Relaxed structures: amorphous SiO2/HfO2 with an oxide layer of 50% Ge and 50% Po

Each slab has the added oxide between SiO2 below and HfO2 above. Learned potentials melted, quenched and relaxed it. DFT then relaxed only its middle, for up to 12 steps.

A slab (Ge4Hf24O112Po4Si24), relaxed in r2SCAN:
168
Lattice="10.5 0 0 0 10.5 0 0 0 29" pbc="T T F"
O 4.412 6.795 5.05
O 7.144 5.593 5.151
O 6.762 8.245 5.189
O 9.366 8.758 5.198
O 7.743 0.365 5.384
O 1.712 7.989 5.38
O 9.973 4.476 5.632
O 1.966 5.513 5.586
Si 6.051 6.814 5.565
Si 2.872 6.86 5.771
Si 7.913 9.271 5.779
O 7.751 3.126 5.929
Si 8.308 4.665 5.955
Si 0.274 8.526 6.018
O 5.55 1.588 6.06
Si 7.18 1.645 6.259
Si 0.908 4.649 6.492
O 0.64 10.018 6.509
O 3.124 0.401 6.61
O 1.903 3.441 7.015
Si 4.538 0.977 7.178
O 5.881 6.712 7.177
O 10.245 7.582 7.218
O 3.268 7.054 7.348
O 8.402 5.485 7.352
O 7.734 9.245 7.427
Si 1.796 0.036 7.48
O 4.245 4.676 7.553
O 7.498 1.3 7.837
O 0.429 5.288 7.924
Si 4.544 6.226 7.935
Si 3.195 3.532 8.027
Si 9.655 6.299 8.003
O 5.365 10.351 8.028
O 4.045 2.17 8.135
O 1.057 1.199 8.375
Si 6.973 10.341 8.386
O 2.264 9.379 8.526
O 4.651 6.642 9.483
O 2.824 3.887 9.564
O 9.269 6.515 9.556
Si 0.524 1.262 9.9
O 7.222 10.005 9.908
O 9.594 1.991 9.95
Si 1.927 9.342 10.117
O 0.57 10.219 10.384
O 1.67 7.875 10.738
O 3.199 10.054 10.81
O 1.449 2.136 10.909
O 7.535 3.227 10.928
Si 2.748 3.09 10.963
Si 5.111 6.741 11.018
Si 9.315 5.966 11.091
Si 9.13 2.932 11.187
O 9.879 4.412 11.162
O 6.136 7.981 11.202
O 3.987 2.084 11.3
Si 6.67 9.512 11.348
O 5.42 5.165 11.385
Si 3.973 0.534 11.818
O 7.882 5.882 11.84
O 5.502 0.02 11.857
Ge 6.884 4.469 11.961
O 10.018 7.127 11.954
O 3.932 6.992 12.11
O 2.619 4.173 12.157
Si 0.989 7.728 12.235
O 7.867 9.769 12.394
O 9.32 2.095 12.574
Ge 3.054 5.701 12.9
O 1.183 9.114 13.01
O 1.579 6.54 13.189
O 3.358 0.508 13.313
O 6.802 3.687 13.487
Po 7.941 0.915 13.641
O 3.622 5.153 14.446
Po 2.421 9.727 14.617
O 8.058 7.863 14.817
O 9.027 10.37 14.79
O 1.069 0.534 15.059
Po 2.64 3.26 15.078
Si 6.512 3.696 15.108
O 5.282 2.59 15.199
O 6.117 5.106 15.642
O 0.961 4.043 15.704
Po 9.471 6.75 15.669
O 6.259 0.094 15.796
O 7.844 3.071 15.768
O 5.3 7.778 15.934
O 0.188 8.291 15.872
O 3.358 0.75 16.077
Ge 5.039 1.216 16.291
Hf 6.969 8.735 16.331
Hf 4.476 6.066 16.428
Hf 10.256 10.327 16.541
O 3.294 3.994 16.799
O 9.512 1.546 16.92
O 2.766 6.875 16.97
O 8.078 6.949 17.13
Si 8.588 2.806 17.272
O 8.633 9.576 17.496
O 9.635 3.964 17.648
O 4.708 1.758 17.92
Hf 1.288 4.225 17.858
O 1.186 9.74 17.932
O 0.505 6.155 18.113
O 5.36 5.889 18.235
O 1.352 2.197 18.272
O 7.348 2.435 18.29
O 3.582 9.31 18.288
O 6.481 8.818 18.418
Hf 2.017 7.835 18.53
Hf 2.744 0.63 18.597
Hf 7.218 6.613 18.918
O 2.781 4.769 19.209
Hf 8.362 9.721 19.465
O 9.432 0.885 19.64
Hf 5.839 2.044 19.594
O 8.262 5.198 19.602
O 8.836 7.754 19.716
Hf 4.931 9.08 19.804
Ge 0.27 2 19.903
Hf 10.048 5.996 19.901
O 3.611 7.462 19.863
O 4.215 0.562 19.985
Hf 4.35 5.545 19.983
O 0.475 3.809 20.077
O 5.713 3.921 20.239
O 6.719 0.246 20.252
O 1.494 0.743 20.295
O 1.034 7.39 20.294
O 6.111 7.349 20.42
O 10.342 2.182 21.943
O 10.341 5.68 21.943
O 10.341 9.181 21.943
O 5.089 2.183 21.967
O 5.088 5.682 21.966
O 5.088 9.182 21.967
O 2.369 5.677 22.15
O 2.37 2.175 22.152
O 7.615 2.184 22.151
O 7.615 5.682 22.151
O 2.37 9.177 22.152
O 7.613 9.183 22.153
Hf 1.256 0.426 22.431
Hf 6.5 0.433 22.448
Hf 1.256 3.926 22.428
Hf 6.5 3.932 22.449
Hf 1.255 7.427 22.428
Hf 6.5 7.431 22.448
Hf 9.093 2.181 23.531
Hf 3.835 5.676 23.548
Hf 9.093 5.68 23.53
Hf 3.836 9.176 23.55
Hf 9.092 9.181 23.531
Hf 3.836 2.176 23.55
O 5.131 0.43 23.923
O 10.383 0.431 23.898
O 5.131 3.93 23.924
O 10.386 3.928 23.899
O 5.131 7.428 23.923
O 10.385 7.431 23.898
O 2.687 0.426 23.971
O 7.944 0.434 23.966
O 2.688 3.926 23.966
O 7.946 3.933 23.967
O 2.688 7.426 23.966
O 7.946 7.431 23.965

A slab (Ge4Hf24O112Po4Si24), relaxed in r2SCAN:
168
Lattice="10.5 0 0 0 10.5 0 0 0 29" pbc="T T F"
O 4.008 6.889 5.131
O 0.987 2.714 5.269
O 1.86 5.415 5.257
O 1.375 8.033 5.315
O 0.278 0.039 5.461
O 5.607 4.732 5.501
O 6.736 7.254 5.516
Si 2.464 6.873 5.728
O 9.162 8.438 5.669
Si 5.41 6.345 5.825
O 5.872 1.86 5.852
Si 0.933 4.253 5.89
O 9.908 4.815 5.996
Si 0.179 8.973 5.968
Si 1.073 1.298 6.12
O 6.916 9.828 6.114
O 2.594 0.757 6.342
Si 6.163 3.413 6.318
O 7.766 3.491 6.337
Si 7.649 8.38 6.306
Si 6.219 0.589 6.849
Si 8.824 4.387 7.136
O 2.664 7.051 7.347
O 1.383 4.031 7.42
O 5.21 6.527 7.423
O 4.829 0.07 7.545
O 0.377 8.959 7.566
O 0.527 1.597 7.65
Si 3.307 0.58 7.797
O 5.564 3.476 7.819
O 8.032 5.595 7.816
O 7.77 8.082 7.917
O 7.292 1.156 7.961
Si 3.836 6.4 8.274
O 3.392 2.081 8.419
Si 0.557 3.048 8.399
O 9.531 3.603 8.377
O 3.46 4.846 8.397
Si 4.21 3.451 8.683
O 2.446 10.055 8.759
Si 7.872 6.84 8.899
Si 1.223 9.027 8.95
Si 7.549 1.321 9.539
O 4.043 6.98 9.724
O 1.66 7.694 9.792
O 9.086 1.099 9.903
O 0.954 2.985 9.941
O 6.566 6.787 9.874
O 9.035 7.017 10.017
O 0.245 9.706 9.966
O 7.011 2.728 10.092
O 6.855 0.047 10.192
O 4.45 3.377 10.308
Si 5.276 7.421 10.643
O 5.08 8.985 10.801
Si 9.755 0.012 10.88
O 2.601 1.66 11.302
Po 7.383 4.313 11.344
Si 1.105 2.305 11.409
Si 1.759 7.526 11.43
Si 5.887 10.23 11.423
Si 4.05 2.317 11.483
Si 9.225 7.683 11.535
O 5.027 1.065 11.618
O 8.92 9.296 11.571
O 0.202 0.949 11.802
O 9.099 3.658 11.813
O 0.253 7.479 11.944
O 2.484 6.159 12.096
O 5.207 6.75 12.116
O 2.638 8.619 12.266
O 8.365 6.835 12.603
O 0.966 3.123 12.746
O 6.544 9.749 12.789
O 4.045 3.12 12.886
O 8.223 1.484 13.14
O 6.537 3.897 13.132
Po 3.681 7.081 13.457
Hf 9.559 3.008 13.803
Si 5.089 3.859 13.851
Ge 7.284 0.324 14.017
Po 1.702 0.689 14.086
O 9.782 4.941 14.159
O 4.551 5.317 14.325
Ge 9.014 6.467 14.311
O 5.694 0.682 14.728
O 0.303 1.767 14.89
O 10.056 7.697 14.932
O 8.245 9.918 15.11
O 7.563 6.429 15.287
O 8.278 2.987 15.359
O 5.061 3.217 15.36
O 3.17 1.018 15.495
O 1.259 9.791 15.485
Ge 4.943 1.513 16.063
O 2.782 6.235 16.249
Hf 9.71 9.247 16.26
Hf 4.301 4.986 16.633
Ge 7.634 3.084 16.905
O 3.079 3.433 16.927
O 6.481 1.759 17.148
Hf 2.349 0.001 17.218
O 10.062 0.376 17.345
O 6.551 4.484 17.255
Hf 7.555 6.55 17.256
O 9.659 5.903 17.471
O 5.515 6.861 17.509
O 4.306 0.923 17.628
Hf 1.413 6.529 17.689
O 8.363 8.366 17.734
O 3.363 8.994 17.707
O 0.491 8.356 17.758
O 8.734 3.062 18.26
O 1.101 4.562 18.287
O 1.654 1.362 18.49
O 4.274 4.703 18.606
Po 2.506 3.236 18.896
Hf 6.022 0.923 19.102
Hf 9.795 1.172 19.137
O 2.678 6.854 19.099
Hf 4.361 7.907 19.097
O 7.904 0.553 19.17
Hf 9.698 4.706 19.214
O 7.853 5.67 19.202
Hf 6.054 4.738 19.429
Hf 9.645 8.207 19.352
O 5.338 9.688 19.768
O 5.795 2.781 19.876
O 0.128 2.929 19.922
O 0.054 6.505 19.865
O 10.49 9.89 19.901
O 5.492 6.509 20.049
O 4.094 1.132 21.549
O 9.345 1.135 21.538
O 4.094 4.631 21.55
O 9.348 4.637 21.535
O 9.344 8.146 21.535
O 4.09 8.139 21.55
O 1.376 1.136 21.741
O 6.622 1.133 21.744
O 1.376 4.634 21.737
O 6.622 4.636 21.736
O 1.373 8.138 21.743
O 6.62 8.136 21.737
Hf 0.261 2.884 22.02
Hf 5.509 2.884 22.03
Hf 0.263 6.385 22.019
Hf 5.508 6.385 22.03
Hf 0.26 9.888 22.023
Hf 5.505 9.885 22.033
Hf 2.846 1.133 23.136
Hf 8.1 1.134 23.126
Hf 2.845 4.631 23.134
Hf 8.098 4.636 23.12
Hf 2.844 8.135 23.136
Hf 8.097 8.136 23.122
O 4.142 2.881 23.506
O 9.393 2.887 23.491
O 4.143 6.384 23.506
O 6.954 6.387 23.55
O 9.395 6.388 23.488
O 4.141 9.884 23.511
O 9.393 9.888 23.498
O 1.698 2.885 23.557
O 6.953 2.889 23.551
O 1.7 6.383 23.551
O 1.698 9.886 23.557
O 6.952 9.883 23.555

A slab (Ge4Hf24O112Po4Si24), relaxed in r2SCAN:
168
Lattice="10.5 0 0 0 10.5 0 0 0 29" pbc="T T F"
O 7.545 0.778 5.061
O 10.329 0.141 5.177
O 1.851 8.677 5.289
O 4.796 1.503 5.405
O 2.401 5.958 5.507
O 2.276 0.732 5.555
O 6.737 3.185 5.573
Si 8.825 0.057 5.79
Si 6.364 1.635 5.818
O 4.416 7.71 5.79
O 8.548 8.969 5.785
Si 2.773 7.508 5.943
Si 1.202 10.078 5.883
O 6.147 5.694 5.985
O 2.776 3.269 6.065
Si 3.366 1.736 6.172
O 0.393 4.509 6.521
Si 2.027 4.667 6.475
Si 6.69 4.343 6.686
O 9.346 6.672 6.726
Si 5.548 6.995 6.747
Si 8.456 7.984 7.051
O 8.212 4.478 7.229
O 8.913 0.657 7.322
Si 9.656 5.201 7.337
O 6.854 7.806 7.259
O 6.475 1.238 7.401
O 2.497 7.604 7.542
O 0.888 9.844 7.473
O 3.584 1.217 7.688
O 5.593 3.934 7.828
O 2.55 5.073 7.963
O 4.798 6.534 8.107
Si 7.773 1.135 8.384
O 9.142 8.653 8.355
Si 3.217 6.475 8.453
Si 0.05 9.358 8.775
O 10.115 5.268 8.884
O 7.607 2.617 9.083
O 0.771 7.95 9.148
Si 3.996 1.228 9.246
Si 6.168 3.411 9.288
O 7.752 0.09 9.594
O 5.004 2.391 9.756
O 4.71 10.347 9.801
O 2.847 6.691 10.036
O 2.649 1.426 10.137
O 0.132 10.247 10.092
O 6.335 4.609 10.344
Si 10.303 4.994 10.456
Si 1.398 7.383 10.472
O 1.06 4.015 10.828
O 0.282 6.394 11.116
Si 8.069 0.264 11.18
O 9.011 4.353 11.206
O 8.742 1.706 11.405
Si 5.069 10.129 11.382
O 1.581 8.618 11.479
Si 2.541 1.289 11.739
Po 5.729 6.045 11.739
O 6.539 0.221 11.829
Si 0.279 9.736 11.798
O 9.058 9.678 11.829
O 4.912 8.622 11.916
O 3.916 0.497 12.235
O 1.175 0.595 12.203
Si 8.902 3.075 12.235
Si 1.305 3.795 12.426
O 2.508 2.695 12.564
O 7.378 6.459 12.805
O 10.397 3.073 12.952
O 5.22 4.484 12.989
O 7.736 3.087 13.319
O 1.63 5.076 13.306
O 0.286 9.181 13.406
O 4.217 6.598 13.499
Po 3.38 8.511 13.608
Po 6.034 2.089 14.185
Si 4.797 5.202 14.438
Hf 8.072 6.708 14.693
O 10.113 6.708 14.838
O 4.62 9.405 14.935
O 8.231 8.71 15.015
Po 0.642 1.617 15.079
O 2.126 7.58 15.124
O 3.47 4.68 15.231
O 5.94 6.129 15.209
Hf 0.313 8.648 15.223
O 2.102 10.236 15.25
O 5.809 3.724 15.319
Hf 1.556 5.63 15.253
O 7.276 1.014 15.363
O 8.297 4.74 15.411
O 4.3 1.694 15.533
O 0.395 3.995 15.472
O 9.929 0.025 15.738
Ge 3.731 0.091 15.997
Ge 8.176 10.153 16.03
O 1.931 1.93 16.563
Ge 9.453 4.096 16.585
O 9.744 2.289 16.733
Hf 6.567 4.961 16.808
O 7.695 6.729 16.855
O 10.192 8.235 17.132
Hf 3.116 3.493 17.205
O 2.144 5.232 17.266
O 10.117 5.486 17.577
O 4.362 10.31 17.6
O 7.899 9.966 17.709
O 8.008 3.949 17.801
O 4.895 4.545 17.805
Ge 9.188 7.016 17.79
O 1.228 10.406 18.222
Hf 0.387 1.646 18.374
O 1.429 3.273 18.616
O 3.86 2.347 18.776
O 1.288 7.234 19.245
Hf 1.208 5.229 19.309
O 8.514 7.506 19.297
Hf 4.753 0.588 19.377
O 9.278 1.875 19.436
Hf 8.206 9.412 19.623
O 6.25 2.312 19.709
Hf 1.375 9.116 19.702
Hf 8.114 3.405 19.831
Hf 4.875 3.881 19.8
O 3.062 4.891 20.148
O 6.403 10.117 20.144
O 9.894 4.734 20.151
O 6.571 4.87 20.171
O 10.046 9.912 20.196
O 3.105 10.193 20.189
O 1.242 3.611 21.861
O 4.743 3.61 21.859
O 8.245 3.612 21.857
O 1.235 8.862 21.854
O 4.744 8.86 21.854
O 8.254 8.862 21.854
O 1.242 0.889 22.048
O 4.743 0.886 22.05
O 8.245 0.889 22.045
O 8.242 6.138 22.046
O 1.24 6.136 22.05
O 4.742 6.135 22.051
Hf 2.989 5.021 22.344
Hf 6.493 5.022 22.341
Hf 9.991 5.02 22.342
Hf 2.99 10.275 22.337
Hf 6.496 10.273 22.336
Hf 9.993 10.27 22.339
Hf 1.242 2.355 23.444
Hf 4.743 2.357 23.441
Hf 8.245 2.356 23.439
Hf 1.239 7.609 23.438
Hf 4.742 7.608 23.438
Hf 8.244 7.608 23.437
O 6.494 3.65 23.812
O 9.989 3.648 23.815
O 2.993 3.651 23.817
O 2.989 8.901 23.805
O 6.495 8.9 23.806
O 9.993 8.899 23.817
O 2.992 1.209 23.865
O 6.494 1.208 23.864
O 9.993 1.205 23.866
O 2.991 6.462 23.866
O 6.493 6.46 23.864
O 9.99 6.456 23.866

A slab (Ge4Hf24O112Po4Si24), relaxed in r2SCAN:
168
Lattice="10.5 0 0 0 10.5 0 0 0 29" pbc="T T F"
O 6.318 6.711 5.143
O 3.939 5.173 5.166
O 8.316 8.392 5.322
O 1.421 1.264 5.397
O 9.181 1.003 5.463
O 1.202 4.577 5.461
O 3.978 0.631 5.598
O 5.67 9.144 5.63
O 0.269 9.429 5.598
O 8.992 4.563 5.66
O 10.44 6.802 5.669
O 6.534 1.057 5.822
Si 5.37 5.598 5.835
Si 6.825 8.054 5.904
Si 0.126 0.5 5.98
O 6.305 4.277 5.991
Si 9.786 8.22 6.028
Si 2.709 4.539 6.054
Si 10.389 5.257 6.142
Si 5.329 0.082 6.272
Si 2.78 1.459 6.266
O 3.137 3.019 6.351
Si 7.97 1.132 6.545
Si 7.769 4.099 6.649
O 8.038 2.604 7.18
O 4.993 6.322 7.235
O 2.613 5.385 7.438
O 7.034 8.044 7.533
O 0.086 0.824 7.593
O 9.595 8.329 7.643
O 8.042 10.459 7.656
O 2.591 0.856 7.767
O 10.423 5.112 7.777
O 5.168 0.045 7.895
O 7.86 4.992 7.999
Si 8.206 8.943 8.222
Si 3.793 6.082 8.278
O 3.173 7.559 8.644
Si 1.27 0.757 8.694
Si 9.235 4.966 8.868
O 1.518 9.733 9.258
Si 4.881 0.365 9.461
O 9.486 3.587 9.64
O 4.305 5.343 9.634
Si 2.743 8.731 9.667
O 3.995 1.705 9.828
O 0.935 1.778 9.838
O 8.15 9.171 9.816
O 9.133 6.072 10.043
O 4.059 9.603 10.039
O 6.315 0.543 10.194
O 8.929 1.187 10.205
Si 10.023 2.321 10.441
Si 7.821 0.079 10.582
O 2.214 3.607 10.996
O 2.231 7.996 11.012
Si 3.418 2.514 11.116
Si 4.673 5.116 11.219
O 4.65 3.491 11.574
Si 9.643 6.257 11.571
O 6.116 5.613 11.689
O 10.122 7.793 11.678
O 0.431 5.317 11.882
O 10.443 2.75 11.957
O 3.521 5.816 12.136
Si 1.074 8.326 12.083
O 7.963 0.134 12.197
O 2.946 1.43 12.232
Si 1.123 3.894 12.19
O 6.981 8.237 12.214
O 0.886 9.926 12.213
O 8.625 5.96 12.812
O 5.27 10.315 13.126
Ge 1.801 0.523 13.179
Ge 6.989 9.706 13.313
Po 6.8 6.667 13.432
O 1.569 7.527 13.43
Ge 3.127 6.759 13.533
O 1.855 3.839 13.632
O 4.383 7.968 13.7
Po 6.298 2.331 13.866
Si 4.343 9.529 14.207
O 2.821 10.06 14.217
O 0.733 1.226 14.3
O 7.107 0.643 14.647
O 4.479 2.626 14.656
O 7.066 8.631 14.715
O 9.834 3.798 14.99
O 3.313 5.803 14.955
Hf 3.105 3.884 15.213
O 7.069 3.354 15.328
O 7.87 6.089 15.48
Po 9.782 5.702 15.626
O 4.759 9.703 15.747
Hf 10.499 2.138 15.838
O 0.988 8.773 16.188
O 1.694 3.086 16.426
Hf 6.712 9.897 16.534
O 8.654 10.079 16.477
Po 2.454 9.85 16.98
O 6.177 1.357 17.151
O 9.351 7.372 17.241
O 0.648 0.745 17.318
O 9.088 2.082 17.326
Hf 7.294 2.985 17.335
O 3.691 4.244 17.406
O 9.14 4.765 17.397
O 6.468 7.986 17.367
O 6.411 4.842 17.512
Hf 9.978 9.191 17.525
O 3.438 1.403 17.828
O 3.456 8.087 17.828
Hf 7.635 6.422 17.904
Ge 2.653 2.967 18.141
O 1.119 6.059 18.684
O 1.324 9.321 18.736
O 6.244 9.989 18.73
Hf 5.11 1.152 19.034
O 1.092 3.037 18.977
Hf 5.205 8.256 19.044
Hf 10.144 1.412 19.056
O 6.205 2.935 19.128
Hf 5.09 4.713 19.072
Hf 10.218 4.755 19.183
Hf 2.087 7.584 19.301
O 9.301 10.138 19.325
O 6.21 6.479 19.395
O 3.74 3.079 19.649
O 8.886 6.194 19.602
O 9.068 3.019 19.65
O 3.737 6.452 19.67
O 3.929 9.883 19.676
O 10.346 1.176 21.25
O 10.346 4.686 21.248
O 10.348 8.184 21.249
O 5.096 1.177 21.252
O 5.096 4.682 21.252
O 5.097 8.183 21.252
O 2.569 1.187 21.445
O 7.818 1.187 21.445
O 2.569 4.686 21.446
O 7.817 4.686 21.444
O 2.569 8.185 21.445
O 7.82 8.185 21.445
Hf 3.683 2.937 21.738
Hf 8.932 2.938 21.735
Hf 3.684 6.437 21.735
Hf 8.934 6.436 21.733
Hf 3.684 9.936 21.735
Hf 8.934 9.936 21.733
Hf 1.098 1.183 22.834
Hf 6.349 1.183 22.836
Hf 1.097 4.685 22.834
Hf 6.349 4.685 22.836
Hf 1.098 8.184 22.834
Hf 6.35 8.184 22.835
O 5.056 2.935 23.209
O 10.306 2.937 23.204
O 5.056 6.439 23.208
O 10.305 6.437 23.206
O 5.056 9.936 23.207
O 10.305 9.936 23.206
O 2.246 2.935 23.262
O 7.497 2.937 23.262
O 2.246 6.435 23.259
O 7.497 6.434 23.26
O 2.246 9.935 23.258
O 7.497 9.935 23.258

A slab (Ge4Hf24O112Po4Si24), relaxed in r2SCAN:
168
Lattice="10.5 0 0 0 10.5 0 0 0 30" pbc="T T F"
O 1.486 5.811 5.488
O 2.027 2.975 5.744
O 1.448 0.438 5.781
O 0.643 8.482 5.844
O 9.312 0.175 6.162
O 3.98 1.221 6.159
O 10.128 4.132 6.24
Si 1.259 4.335 6.201
O 6.756 0.891 6.324
Si 1.515 7.2 6.397
O 5.111 9.277 6.405
Si 0.287 9.986 6.404
Si 2.407 1.551 6.477
O 3.102 7.544 6.611
Si 5.26 0.381 6.73
Si 8.188 0.898 7.136
Si 4.492 8.036 7.288
O 7.865 5.227 7.417
O 8.543 2.497 7.463
Si 9.067 4.085 7.496
O 5.612 6.841 7.484
O 1.867 4.511 7.704
O 0.76 6.857 7.803
O 0.387 9.993 8.027
O 2.063 1.444 8.108
O 5.217 0.581 8.33
Si 6.961 6.324 8.283
O 8.077 10.421 8.482
Si 0.943 5.465 8.624
O 10.018 4.666 8.747
O 7.754 7.709 8.716
O 4.125 8.691 8.745
Si 0.948 0.635 9.028
Si 7.75 9.158 9.421
Si 4.861 9.972 9.438
O 10.241 1.552 9.634
O 6.759 5.467 9.666
O 6.265 9.359 10.015
O 1.343 5.903 10.141
O 1.77 0.067 10.255
O 3.368 2.34 10.434
O 6.009 3.086 10.448
O 8.568 3.427 10.485
O 8.866 9.066 10.549
Si 7.162 4.202 10.666
O 4.207 10.445 10.827
Si 2.922 0.893 11.028
Si 9.501 2.175 10.957
O 4.112 4.76 10.997
Si 4.541 3.216 11.155
Si 1.482 6.816 11.509
O 2.955 7.507 11.52
O 0.439 8.061 11.646
Po 4.779 6.589 11.68
O 8.551 1.151 11.765
Si 9.37 8.356 11.905
O 0.175 2.631 11.978
O 7.079 4.879 12.139
O 8.732 6.905 12.205
O 2.344 1.11 12.501
O 4.722 2.59 12.636
O 1.26 5.921 12.833
Si 8.152 0.356 13.138
Si 1.29 2.229 13.074
Si 7.58 6.161 13.081
O 8.919 9.411 13.069
O 6.505 0.299 13.215
O 6.297 7.13 13.162
O 4.092 5.729 13.341
O 2.141 3.55 13.472
Ge 5.416 1.56 13.842
Si 1.509 4.928 14.079
O 0.823 1.501 14.424
O 8.658 1.121 14.471
O 8.113 5.628 14.493
O 0.111 4.481 14.736
O 4.144 0.806 14.794
O 6.369 2.63 14.827
Ge 4.078 6.154 15.01
O 2.439 5.554 15.293
O 4.221 7.825 15.476
Hf 2.298 1.043 15.603
Ge 7.748 1.966 15.704
O 5.099 5.129 15.942
Po 9.296 5.223 16.123
O 0.449 7.119 16.393
O 8.557 3.302 16.512
O 1.904 9.796 16.499
Po 4.889 9.317 16.686
O 2.417 2.492 16.797
Ge 0.43 8.78 16.91
O 6.758 8.89 16.95
O 9.537 9.758 16.902
O 7.166 1.138 17.108
O 7.343 5.986 17.169
Si 5.89 5.267 17.329
O 5.986 3.857 18.127
O 0.596 4.536 18.053
Po 1.938 6.028 18.145
O 4.005 8.573 18.407
Hf 8.039 9.85 18.394
O 5.234 6.229 18.478
O 1.162 8.426 18.556
O 3.802 1.005 18.72
O 9.101 1.179 18.712
O 3.249 4.5 18.74
O 9.084 7.913 18.681
O 1.256 0.893 18.754
Hf 2.423 2.623 18.795
Hf 7.609 2.602 18.906
O 8.528 4.542 18.992
Hf 7.655 6.551 19.203
Hf 2.487 9.889 19.199
O 6.697 0.611 19.437
O 6.75 8.412 19.533
O 0.97 6.239 19.961
Hf 4.923 4.609 20.12
Hf 10.345 1.06 20.243
O 0.942 2.92 20.195
Hf 10.149 4.498 20.162
Hf 4.998 7.793 20.203
Hf 5.073 1.196 20.312
Hf 10.366 8.109 20.257
O 6.208 2.922 20.386
O 9.074 9.781 20.526
O 3.688 2.794 20.619
O 8.955 2.723 20.694
O 6.312 6.082 20.651
O 3.714 6.283 20.701
O 9.076 6.366 20.733
O 1.16 9.748 20.697
O 3.987 9.733 20.688
O 10.141 1.032 22.339
O 4.898 4.525 22.349
O 10.143 4.529 22.343
O 10.146 8.026 22.344
O 4.894 1.022 22.351
O 4.898 8.017 22.354
O 2.367 1.017 22.535
O 7.614 1.032 22.543
O 2.368 4.517 22.537
O 7.616 4.534 22.548
O 2.372 8.016 22.542
O 7.616 8.029 22.546
Hf 3.484 2.769 22.828
Hf 8.729 2.782 22.828
Hf 3.486 6.265 22.832
Hf 8.731 6.281 22.832
Hf 3.484 9.768 22.833
Hf 8.729 9.781 22.826
Hf 0.894 1.02 23.923
Hf 6.146 1.027 23.937
Hf 0.895 4.517 23.926
Hf 6.145 4.527 23.939
Hf 0.896 8.018 23.927
Hf 6.147 8.025 23.941
O 2.043 2.766 24.35
O 4.851 2.777 24.306
O 10.102 2.777 24.299
O 4.848 6.269 24.314
O 10.1 6.275 24.305
O 4.848 9.774 24.312
O 10.098 9.781 24.297
O 7.294 2.778 24.359
O 2.04 6.265 24.351
O 7.293 6.281 24.364
O 2.039 9.767 24.351
O 7.291 9.778 24.356
